Relaxed structures: Fd-3m ScNi2(111) on P63/mmc Hf(0001)

3 cells of ScNi2(111) on 7 of Hf(0001), with [1-21] along [5-4-10]; the film is strained by +0.5% and +0.5% in the plane and −0.3% along its normal. The learned potential PET-MAD placed the film on the substrate, for up to three pairs of terminations. DFT then relaxed up to 6 Å on each side of the interface, with the rest of the substrate held and the rest of the film rigid, and the same atoms of each slab alone.

The interface (35 Hf, 36 Ni and 18 Sc atoms), relaxed in r2SCAN+rVV10:
89
Lattice="-1.5914 8.269 0 -6.3655 -5.5126 0 0 0 35.84" pbc="T T F"
Hf -6.369 -1.838 6.747
Hf -3.186 -1.838 6.747
Hf -4.778 0.919 6.747
Hf -1.595 0.919 6.747
Hf -6.369 3.675 6.747
Hf -3.186 3.675 6.747
Hf -1.595 6.431 6.747
Hf -6.366 -3.676 9.168
Hf -4.775 -0.92 9.168
Hf -1.592 -0.92 9.168
Hf -6.366 1.836 9.168
Hf -3.183 1.836 9.168
Hf -4.775 4.593 9.168
Hf -1.592 4.593 9.168
Hf -6.365 -1.837 11.731
Hf -3.183 -1.837 11.731
Hf -4.774 0.919 11.731
Hf -1.591 0.919 11.731
Hf -6.365 3.675 11.731
Hf -3.183 3.675 11.731
Hf -1.591 6.431 11.731
Hf -4.811 -0.949 14.217
Hf -3.135 1.838 14.222
Hf -6.41 1.865 14.22
Hf -4.76 4.558 14.224
Hf -6.376 -3.616 14.311
Hf -1.572 -0.886 14.271
Hf -1.56 4.627 14.299
Hf -3.23 -1.873 16.625
Hf -4.738 0.901 16.588
Hf -6.364 3.686 16.727
Hf -3.203 3.66 16.718
Hf -1.59 0.881 16.829
Hf -1.6 6.45 16.769
Hf -6.363 -1.783 16.935
Ni -4.028 -0.611 18.719
Ni -3.236 1.715 18.716
Ni -4.818 -2.932 18.754
Ni -5.73 1.18 18.791
Ni -3.953 5.706 18.813
Ni -0.807 2.142 18.873
Ni -7.394 2.968 18.852
Ni -2.267 3.99 18.931
Ni -1.667 6.196 19.179
Sc -4.831 3.482 19.871
Sc -1.717 -0.215 20.042
Sc -6.322 -1.081 20.162
Ni -3.747 -2.016 20.747
Ni -2.181 2.531 20.77
Ni -6.855 1.737 20.851
Sc -5.861 -3.892 21.243
Sc -4.275 0.806 21.229
Sc -2.741 5.289 21.315
Ni -5.072 -1.551 22.7
Ni -2.68 -1.092 22.707
Ni -6.658 0.277 22.727
Ni -1.884 1.182 22.721
Ni -3.485 3.034 22.724
Ni -1.079 3.489 22.702
Ni -5.077 4.862 22.705
Ni -1.891 7.626 22.734
Ni -5.849 2.594 22.764
Sc -5.853 -3.858 24.199
Sc -4.261 0.735 24.199
Sc -2.67 5.329 24.199
Ni -6.381 -1.101 24.693
Ni -1.606 -0.182 24.693
Ni -4.789 3.493 24.693
Sc -3.729 -2.02 25.118
Sc -6.912 1.655 25.118
Sc -2.138 2.574 25.118
Ni -6.114 -2.475 26.666
Ni -5.32 -0.184 26.665
Ni -2.927 0.275 26.666
Ni -0.546 0.734 26.665
Ni -4.523 2.119 26.666
Ni -6.109 3.95 26.666
Ni -3.729 4.409 26.665
Ni -1.335 4.868 26.666
Ni -2.931 6.713 26.666
Sc -3.725 -2.024 28.03
Sc -6.908 1.651 28.03
Sc -2.134 2.57 28.03
Ni -5.848 -3.862 28.605
Ni -4.256 0.732 28.605
Ni -2.665 5.326 28.605
Sc -6.375 -1.104 29.079
Sc -1.601 -0.185 29.079
Sc -4.783 3.49 29.079

The strained slab of Fd-3m ScNi2(111) alone (36 Ni and 18 Sc atoms), relaxed in r2SCAN+rVV10:
54
Lattice="-1.5914 8.269 0 -6.3655 -5.5126 0 0 0 24" pbc="T T F"
Ni -4.82 -2.933 6.931
Ni -4.016 -0.612 6.931
Ni -5.59 1.206 6.923
Ni -3.229 1.661 6.931
Ni -0.816 2.124 6.923
Ni -7.198 3.063 6.931
Ni -2.425 3.982 6.931
Ni -3.999 5.8 6.923
Ni -1.638 6.255 6.931
Sc -6.402 -1.086 8.043
Sc -1.627 -0.167 8.044
Sc -4.81 3.508 8.044
Ni -3.743 -2.007 8.783
Ni -6.926 1.669 8.783
Ni -2.152 2.587 8.783
Sc -5.87 -3.842 9.227
Sc -4.279 0.751 9.227
Sc -2.688 5.346 9.227
Ni -5.073 -1.546 10.717
Ni -2.683 -1.084 10.715
Ni -6.664 0.288 10.715
Ni -1.89 1.206 10.715
Ni -5.866 2.591 10.715
Ni -3.481 3.048 10.716
Ni -1.092 3.51 10.715
Ni -5.073 4.881 10.715
Ni -1.89 7.641 10.717
Sc -5.861 -3.847 12.181
Sc -4.269 0.747 12.181
Sc -2.678 5.341 12.181
Ni -6.389 -1.089 12.675
Ni -1.615 -0.17 12.675
Ni -4.797 3.505 12.675
Sc -3.738 -2.009 13.1
Sc -6.92 1.666 13.1
Sc -2.146 2.585 13.1
Ni -6.122 -2.463 14.648
Ni -5.328 -0.173 14.648
Ni -2.935 0.286 14.648
Ni -0.554 0.746 14.648
Ni -4.531 2.13 14.648
Ni -6.117 3.961 14.648
Ni -3.737 4.421 14.648
Ni -1.343 4.88 14.648
Ni -2.94 6.724 14.648
Sc -3.733 -2.013 16.013
Sc -6.916 1.662 16.013
Sc -2.142 2.581 16.013
Ni -5.856 -3.851 16.587
Ni -4.264 0.743 16.587
Ni -2.673 5.337 16.587
Sc -6.383 -1.092 17.062
Sc -1.609 -0.174 17.062
Sc -4.791 3.502 17.062

The interface (35 Hf, 36 Ni and 18 Sc atoms), relaxed in r2SCAN+rVV10:
89
Lattice="-1.5914 8.269 0 -6.3655 -5.5126 0 0 0 35.84" pbc="T T F"
Hf -6.369 -1.838 6.802
Hf -3.186 -1.838 6.802
Hf -4.778 0.919 6.802
Hf -1.595 0.919 6.802
Hf -6.369 3.675 6.802
Hf -3.186 3.675 6.802
Hf -1.595 6.431 6.802
Hf -6.366 -3.676 9.223
Hf -4.775 -0.92 9.223
Hf -1.592 -0.92 9.223
Hf -6.366 1.836 9.223
Hf -3.183 1.836 9.223
Hf -4.775 4.593 9.223
Hf -1.592 4.593 9.223
Hf -6.365 -1.837 11.786
Hf -3.183 -1.837 11.786
Hf -4.774 0.919 11.786
Hf -1.591 0.919 11.786
Hf -6.365 3.675 11.786
Hf -3.183 3.675 11.786
Hf -1.591 6.431 11.786
Hf -6.364 -3.706 14.263
Hf -1.601 -0.972 14.344
Hf -6.362 1.839 14.335
Hf -3.215 1.855 14.261
Hf -4.814 4.643 14.345
Hf -1.563 4.608 14.259
Hf -4.719 -0.895 14.359
Hf -6.416 -1.917 16.65
Hf -1.637 0.981 16.646
Hf -3.115 3.675 16.634
Hf -1.528 6.363 16.842
Hf -4.738 1.004 16.857
Hf -6.437 3.658 16.852
Hf -3.18 -1.839 16.951
Ni -5.306 -3.561 19.147
Ni -3.569 0.838 19.147
Ni -2.206 5.419 19.145
Sc -5.712 -0.888 19.193
Sc -1.037 -0.129 19.193
Sc -4.307 3.691 19.189
Sc -1.558 2.733 19.785
Sc -6.341 1.81 19.9
Sc -3.151 -1.875 20.115
Ni -6.324 -4.593 21.306
Ni -7.166 -0.478 21.303
Ni -4.726 0.007 21.347
Ni -3.944 2.243 21.306
Ni -5.586 4.111 21.344
Ni -5.559 -2.331 21.38
Ni -2.364 0.453 21.371
Ni -3.14 4.559 21.373
Ni -2.343 6.83 21.351
Sc -6.344 1.815 22.837
Sc -1.568 2.733 22.787
Sc -3.163 -1.858 22.94
Ni -5.82 -0.919 23.297
Ni -1.018 -0.019 23.297
Ni -4.234 3.638 23.297
Sc -5.298 -3.704 23.8
Sc -3.679 0.918 23.799
Sc -2.08 5.474 23.8
Ni -6.875 -1.853 25.257
Ni -4.496 -1.395 25.253
Ni -2.101 -0.934 25.257
Ni -6.081 0.435 25.254
Ni -1.307 1.353 25.254
Ni -7.679 2.28 25.253
Ni -5.283 2.741 25.257
Ni -2.905 3.199 25.253
Ni -4.49 5.028 25.254
Sc -5.289 -3.697 26.757
Sc -3.698 0.897 26.757
Sc -2.107 5.491 26.757
Ni -3.167 -1.858 27.175
Ni -6.35 1.817 27.175
Ni -1.576 2.736 27.175
Sc -5.821 -0.942 27.925
Sc -1.046 -0.023 27.925
Sc -4.229 3.652 27.925
Ni -6.597 -3.247 29.041
Ni -4.246 -2.793 29.039
Ni -3.438 -0.461 29.041
Ni -7.429 0.882 29.039
Ni -5.006 1.347 29.041
Ni -2.655 1.801 29.039
Ni -6.621 3.214 29.041
Ni -1.847 4.132 29.041
Ni -3.414 5.941 29.041

The strained slab of Fd-3m ScNi2(111) alone (36 Ni and 18 Sc atoms), relaxed in r2SCAN+rVV10:
54
Lattice="-1.5914 8.269 0 -6.3655 -5.5126 0 0 0 24" pbc="T T F"
Sc -5.782 -0.95 6.895
Sc -1.01 -0.03 6.895
Sc -4.193 3.647 6.895
Ni -5.255 -3.704 7.402
Ni -3.665 0.889 7.401
Ni -2.073 5.484 7.401
Sc -3.135 -1.865 8.017
Sc -6.319 1.809 8.015
Sc -1.545 2.728 8.015
Ni -6.342 -4.624 9.341
Ni -5.54 -2.309 9.341
Ni -7.122 -0.485 9.347
Ni -4.75 -0.03 9.342
Ni -2.348 0.434 9.348
Ni -3.948 2.285 9.341
Ni -5.531 4.109 9.348
Ni -3.159 4.563 9.342
Ni -2.357 6.878 9.342
Sc -3.153 -1.859 10.898
Sc -6.336 1.816 10.896
Sc -1.562 2.735 10.897
Ni -5.804 -0.942 11.326
Ni -1.03 -0.023 11.326
Ni -4.213 3.652 11.326
Sc -5.27 -3.699 11.793
Sc -3.679 0.896 11.793
Sc -2.087 5.489 11.793
Ni -6.868 -1.853 13.278
Ni -4.489 -1.396 13.274
Ni -2.093 -0.935 13.278
Ni -6.074 0.434 13.275
Ni -1.3 1.353 13.275
Ni -7.672 2.279 13.274
Ni -5.276 2.74 13.278
Ni -2.898 3.198 13.274
Ni -4.483 5.028 13.275
Sc -5.282 -3.697 14.779
Sc -3.691 0.896 14.779
Sc -2.099 5.49 14.779
Ni -3.16 -1.859 15.196
Ni -6.343 1.817 15.196
Ni -1.569 2.735 15.196
Sc -5.813 -0.942 15.947
Sc -1.039 -0.023 15.947
Sc -4.222 3.652 15.947
Ni -6.59 -3.247 17.062
Ni -4.239 -2.793 17.061
Ni -3.431 -0.462 17.062
Ni -7.422 0.882 17.061
Ni -4.999 1.347 17.062
Ni -2.647 1.801 17.061
Ni -6.614 3.213 17.062
Ni -1.84 4.132 17.062
Ni -3.407 5.941 17.062
